Relaxed surfaces of CaHgAs2Sn2 (P-3m1)

Miller indices refer to the conventional cell with roughly a = 4.1 Å, c = 10.9 Å. A slab's termination, or an adsorbate's site, needn't be the most stable one. Unless it was free, the lattice is the bulk crystal's, which may come from another functional.

A (0001) slab (2 As, 1 Ca, 1 Hg and 2 Sn atoms), relaxed in r2SCAN+rVV10 with the first 3 atoms held:
6
Lattice="4.1384 0 0 -2.0692 3.584 0 0 0 23.5889" pbc="T T F"
Sn 0 2.389 9.601
As 2.069 1.195 11.023
Ca 0 0 12.84
Hg 0 0 7.188
As 0 2.389 14.659
Sn 2.069 1.195 16.101

A (01-11) slab (20 As, 10 Ca, 10 Hg and 20 Sn atoms), relaxed in r2SCAN+rVV10:
60
Lattice="4.1384 0 0 0 22.4918 0 0 0 32.0055" pbc="T T F"
Hg 0 4.742 7.41
Sn 2.069 7.473 7.945
Sn 0 18.675 8.08
As 0 9.118 8.707
As 2.069 20.35 8.737
Ca 2.069 11.19 9.361
Ca 0 22.443 9.371
As 2.069 1.986 9.792
As 0 13.219 9.793
Sn 2.069 14.855 10.436
Sn 0 3.619 10.458
Hg 2.069 6.161 10.558
Hg 0 17.398 10.681
Sn 0 8.511 11.365
Sn 2.069 19.768 11.407
As 2.069 10.183 12.158
As 0 21.446 12.175
Ca 2.069 1.074 12.648
Ca 0 12.319 12.633
As 0 3.151 13.205
As 2.069 14.405 13.186
Sn 2.069 4.903 13.676
Sn 0 16.149 13.687
Hg 0 7.27 14.189
Hg 2.069 18.514 14.226
Sn 2.069 9.644 14.862
Sn 0 20.893 14.876
As 2.069 0.103 15.589
As 0 11.351 15.577
Ca 0 2.284 16.003
Ca 2.069 13.53 16.003
As 2.069 4.466 16.417
As 0 15.709 16.428
Sn 0 6.168 17.129
Sn 2.069 17.417 17.143
Hg 2.069 8.547 17.779
Hg 0 19.791 17.816
Sn 0 10.911 18.318
Sn 2.069 22.158 18.329
As 0 1.418 18.801
As 2.069 12.656 18.819
Ca 2.069 3.495 19.358
Ca 0 14.742 19.373
As 0 5.615 19.83
As 2.069 16.878 19.847
Sn 2.069 7.293 20.598
Sn 0 18.55 20.641
Hg 0 9.663 21.324
Hg 2.069 20.899 21.448
Sn 0 0.95 21.547
Sn 2.069 12.205 21.57
As 2.069 2.583 22.213
As 0 13.841 22.213
Ca 0 4.618 22.635
Ca 2.069 15.871 22.645
As 2.069 6.711 23.269
As 0 17.943 23.299
Sn 0 8.385 23.926
Sn 2.069 19.587 24.06
Hg 0 22.319 24.596

A (01-13) slab (20 As, 10 Ca, 10 Hg and 20 Sn atoms), relaxed in r2SCAN+rVV10:
60
Lattice="4.1384 0 0 0 30.2806 0 0 0 27.6365" pbc="T T F"
Hg 0 4.328 7.498
Sn 2.069 1.511 8.066
Sn 0 16.152 8.197
As 0 30.007 8.251
As 2.069 14.392 8.533
Ca 2.069 28.022 8.722
Hg 2.069 6.261 9.045
Ca 0 12.449 9.102
Sn 2.069 23.983 9.057
As 0 25.812 9.078
As 2.069 10.282 9.747
Hg 0 21.489 9.744
Sn 0 8.511 10.161
Sn 2.069 18.98 10.529
As 2.069 2.329 10.801
Sn 0 4.152 10.759
As 0 17.187 10.881
Ca 0 0.208 11.144
Ca 2.069 15.134 11.369
Sn 0 26.501 11.683
As 2.069 28.313 11.691
As 0 13.032 11.985
Hg 2.069 23.962 11.998
Sn 2.069 11.263 12.309
Hg 0 9.025 13.011
Sn 0 21.641 13.009
As 2.069 19.826 13.168
Sn 2.069 6.48 13.264
As 0 4.674 13.473
Ca 2.069 2.545 13.818
Ca 0 17.685 13.818
As 0 0.416 14.164
Sn 2.069 28.891 14.373
As 2.069 15.545 14.469
Sn 0 13.73 14.628
Hg 0 26.346 14.626
Sn 2.069 24.108 15.328
Hg 2.069 11.409 15.639
As 0 22.339 15.652
As 2.069 7.058 15.945
Sn 0 8.87 15.954
Ca 2.069 20.237 16.268
Ca 0 4.883 16.493
As 2.069 2.761 16.835
As 0 18.183 16.755
Sn 0 0.938 16.877
Sn 2.069 16.391 17.108
Sn 0 26.86 17.475
Hg 0 13.882 17.893
As 2.069 25.089 17.89
Ca 0 22.922 18.535
As 0 9.559 18.559
Sn 2.069 11.388 18.58
Hg 2.069 29.11 18.592
Ca 2.069 7.349 18.915
As 2.069 20.979 19.103
As 0 5.364 19.385
Sn 0 19.219 19.439
Sn 2.069 3.58 19.57
Hg 0 0.762 20.139

A (01-13) slab (28 As, 14 Ca, 14 Hg and 28 Sn atoms), relaxed in r2SCAN+rVV10:
84
Lattice="4.1384 0 0 0 30.2806 0 0 0 32.683" pbc="T T F"
Hg 0 4.637 7.52
Sn 2.069 1.424 8.158
Sn 0 16.382 8.201
As 0 29.929 8.384
As 2.069 14.612 8.468
Ca 2.069 27.946 8.838
Ca 0 12.652 8.943
As 0 25.75 9.196
As 2.069 10.45 9.301
Sn 2.069 23.941 9.255
Hg 2.069 6.211 9.498
Sn 0 8.677 9.573
Hg 0 21.523 10.006
Sn 2.069 19.061 10.64
Sn 0 4.015 10.76
As 2.069 2.208 10.903
As 0 17.25 10.926
Ca 0 0.091 11.282
Ca 2.069 15.156 11.342
Sn 0 26.386 11.836
As 2.069 28.228 11.819
As 0 13.008 11.914
Sn 2.069 11.164 11.955
Hg 2.069 23.953 12.208
Hg 0 8.804 12.462
Sn 2.069 6.51 13.224
Sn 0 21.698 13.239
As 2.069 19.864 13.308
As 0 4.673 13.425
Ca 2.069 2.522 13.848
Ca 0 17.698 13.815
As 0 0.41 14.404
As 2.069 15.562 14.453
Sn 2.069 28.849 14.487
Sn 0 13.721 14.572
Hg 0 26.437 14.965
Hg 2.069 11.346 15.085
Sn 0 9.015 15.579
Sn 2.069 24.125 15.57
As 2.069 7.206 15.872
As 0 22.32 15.929
Ca 0 5.09 16.342
Ca 2.069 20.231 16.342
As 2.069 2.975 16.811
As 0 18.142 16.754
Sn 0 1.166 17.104
Sn 2.069 16.337 17.113
Hg 2.069 29.116 17.598
Hg 0 14.024 17.718
Sn 0 26.74 18.111
Sn 2.069 11.612 18.196
As 2.069 24.899 18.23
As 0 9.771 18.279
Ca 2.069 7.659 18.835
Ca 0 22.763 18.868
As 0 5.508 19.258
Sn 0 18.763 19.444
As 2.069 20.598 19.375
Sn 2.069 3.671 19.459
Hg 0 1.377 20.221
Hg 2.069 16.508 20.475
Sn 2.069 29.298 20.728
Sn 0 14.075 20.847
As 0 27.453 20.769
As 2.069 12.233 20.864
Ca 2.069 25.306 21.341
Ca 0 10.089 21.401
As 2.069 7.973 21.78
As 0 23.212 21.757
Sn 0 6.165 21.923
Sn 2.069 21.4 22.043
Hg 0 18.939 22.677
Sn 0 1.504 23.11
Hg 2.069 3.969 23.185
Sn 2.069 16.521 23.428
As 2.069 30.011 23.382
As 0 14.711 23.487
Ca 0 27.809 23.74
Ca 2.069 12.516 23.845
As 2.069 25.849 24.215
As 0 10.533 24.299
Sn 2.069 8.756 24.525
Sn 0 24.079 24.482
Hg 0 5.544 25.163

A (0001) slab (4 As, 2 Ca, 2 Hg and 4 Sn atoms), relaxed in r2SCAN+rVV10:
12
Lattice="4.1384 0 0 0 7.168 0 0 0 25.6795" pbc="T T F"
Hg 0 7.136 7.356
Sn 0 2.476 9.526
Sn 2.069 5.876 9.644
As 2.069 1.202 10.892
As 0 4.758 11.135
Ca 0 0.046 12.792
Ca 2.069 3.538 12.888
As 2.069 5.994 14.545
As 0 2.382 14.787
Sn 0 4.876 16.036
Sn 2.069 1.108 16.154
Hg 2.069 3.616 18.324

A (01-18) slab (18 As, 9 Ca, 9 Hg and 18 Sn atoms), relaxed in r2SCAN+rVV10 with the first 28 atoms held:
54
Lattice="4.1384 0 0 0 30.5892 0 0 0 29.4183" pbc="T T F"
As 0 1.606 12.249
Ca 0 6.719 12.211
As 0 11.831 12.174
Hg 0 22.013 12.211
Sn 0 16.806 12.506
Sn 2.069 30.58 13.166
As 2.069 15.19 13.423
As 2.069 4.966 13.498
Ca 2.069 10.078 13.46
Hg 2.069 25.373 13.46
Sn 2.069 20.165 13.755
Sn 0 3.35 14.415
As 0 8.325 14.747
Ca 0 13.437 14.709
As 0 18.55 14.671
Hg 0 28.732 14.709
Sn 0 23.524 15.004
Sn 2.069 6.71 15.664
As 2.069 21.909 15.92
Hg 2.069 1.502 15.958
As 2.069 11.684 15.996
Ca 2.069 16.797 15.958
Sn 2.069 26.884 16.252
Sn 0 10.069 16.913
Hg 0 4.861 17.207
As 0 15.044 17.245
Ca 0 20.156 17.207
As 0 25.268 17.169
Sn 0 3.23 7.568
As 2.069 1.702 8.499
Sn 2.069 6.737 8.761
Hg 0 16 9.357
Ca 0 0.082 9.723
As 0 5.154 9.699
Sn 0 10.085 10.005
Hg 2.069 18.549 10.51
Ca 2.069 3.386 10.893
As 2.069 8.484 10.949
As 2.069 28.836 11.023
Sn 2.069 13.453 11.237
Sn 0 27.489 12.173
Sn 0 29.975 17.245
Sn 2.069 13.422 18.182
As 2.069 28.628 18.395
As 2.069 18.39 18.469
Ca 2.069 23.489 18.525
Hg 2.069 8.326 18.909
Sn 0 16.79 19.414
As 0 21.721 19.72
Ca 0 26.793 19.695
Hg 0 10.875 20.061
Sn 2.069 20.137 20.657
As 2.069 25.173 20.919
Sn 0 23.644 21.85

A (01-11) slab (10 As, 5 Ca, 5 Hg and 10 Sn atoms), relaxed in r2SCAN+rVV10 with the first 13 atoms held:
30
Lattice="4.1384 0 0 -2.0692 11.2459 0 0 0 31.5394" pbc="T T F"
Ca 2.069 1.142 12.606
As 0 3.245 13.159
Sn 2.069 4.974 13.838
Hg 0 7.336 14.304
Sn 2.069 9.699 14.77
As 2.069 0.182 15.449
Ca 0 2.284 16.003
As 2.069 4.387 16.556
Sn 0 6.116 17.235
Hg 2.069 8.478 17.701
Sn 0 10.841 18.167
As 0 1.324 18.847
Ca 2.069 3.427 19.4
Hg 0 4.823 7.367
Sn 2.069 7.598 7.876
As 0 9.193 8.718
Ca 0 0.046 9.325
As 2.069 2.08 9.763
Sn 0 3.721 10.432
Hg 2.069 6.227 10.465
Sn 0 8.543 11.374
As 2.069 10.237 12.101
As 0 5.572 19.895
Sn 2.069 7.276 20.584
Hg 0 9.633 21.306
Sn 0 0.903 21.602
As 2.069 2.556 22.24
Ca 0 4.589 22.676
As 2.069 6.716 23.264
Sn 0 8.378 23.933

A (10-12) slab (10 As, 5 Ca, 5 Hg and 10 Sn atoms), relaxed in r2SCAN+rVV10 with the first 20 atoms held:
30
Lattice="4.1384 0 0 0 12.8454 0 0 0 34.4968" pbc="T T F"
As 2.069 4.005 12.269
As 0 7.687 13.305
Sn 2.069 1.491 13.458
Ca 0 4.846 14.274
Hg 2.069 11.268 14.274
Sn 2.069 8.2 15.09
As 0 2.005 15.243
As 2.069 5.687 16.279
Sn 0 12.337 16.432
Ca 2.069 2.846 17.248
Hg 0 9.269 17.248
Sn 0 6.2 18.065
As 2.069 0.005 18.217
As 0 3.687 19.254
Sn 2.069 10.337 19.406
Ca 0 0.846 20.222
Hg 2.069 7.269 20.222
Sn 2.069 4.2 21.039
As 0 10.85 21.191
As 2.069 1.687 22.228
Sn 2.069 4.936 8.136
As 0 6.172 9.397
Sn 0 3.52 10.435
Ca 2.069 6.84 11.448
Hg 0 7.559 22.475
Ca 2.069 11.63 23.028
Sn 0 2.099 23.978
As 0 12.439 25.09
Hg 2.069 2.504 26.384
Sn 2.069 12.453 26.855

A (10-12) slab (14 As, 7 Ca, 7 Hg and 14 Sn atoms), relaxed in r2SCAN+rVV10 with the first 20 atoms held:
42
Lattice="4.1384 0 0 0 12.8454 0 0 0 40.445" pbc="T T F"
As 0 2.005 15.243
As 2.069 5.687 16.279
Sn 0 12.337 16.432
Ca 2.069 2.846 17.248
Hg 0 9.269 17.248
Sn 0 6.2 18.065
As 2.069 0.005 18.217
As 0 3.687 19.254
Sn 2.069 10.337 19.406
Ca 0 0.846 20.222
Hg 2.069 7.269 20.222
Sn 2.069 4.2 21.039
As 0 10.85 21.191
As 2.069 1.687 22.228
Sn 0 8.337 22.38
Hg 0 5.269 23.197
Ca 2.069 11.691 23.197
Sn 0 2.201 24.013
As 2.069 8.85 24.165
As 0 12.532 25.202
Sn 2.069 5.056 8.175
As 0 6.298 9.436
Sn 0 3.645 10.458
Ca 2.069 6.934 11.484
As 2.069 4.1 12.315
Sn 2.069 1.556 13.432
As 0 7.833 13.366
Hg 2.069 11.202 14.072
Ca 0 4.952 14.281
Sn 2.069 8.23 15.075
Sn 2.069 6.309 25.39
Ca 0 9.592 26.14
Hg 2.069 3.325 26.32
Sn 2.069 0.187 26.992
As 0 6.733 27.116
As 2.069 10.428 28.152
Hg 0 3.496 28.605
Ca 2.069 7.548 28.977
Sn 0 10.849 29.897
As 0 8.349 31.028
Hg 2.069 11.266 32.309
Sn 2.069 8.366 32.794

A (01-13) slab (10 As, 5 Ca, 5 Hg and 10 Sn atoms), relaxed in r2SCAN+rVV10 with the first 10 atoms held:
30
Lattice="4.1384 0 0 -2.0692 15.1403 0 0 0 26.9929" pbc="T T F"
Hg 2.069 11.388 11.913
Sn 0 9.068 12.557
As 2.069 7.218 12.726
Ca 0 5.09 13.175
As 2.069 2.963 13.624
Sn 0 1.113 13.793
Hg 0 13.933 14.436
Sn 2.069 11.613 15.08
As 0 9.763 15.249
Ca 2.069 7.636 15.698
Sn 0 3.773 7.48
As 2.069 1.995 7.742
Ca 0 0.029 8.252
As 0 12.972 8.8
Sn 2.069 11.186 9.011
Hg 0 8.784 9.123
Sn 2.069 6.509 10.05
As 0 4.695 10.21
Ca 2.069 2.599 10.606
As 0 0.459 11.175
Sn 0 13.805 11.416
As 0 5.485 16.148
Sn 2.069 3.663 16.283
Sn 0 14.173 17.329
Hg 0 1.506 17.747
As 2.069 12.399 17.714
Ca 0 10.164 18.163
As 2.069 8.165 18.598
Sn 0 6.394 18.858
Hg 2.069 3.412 19.524
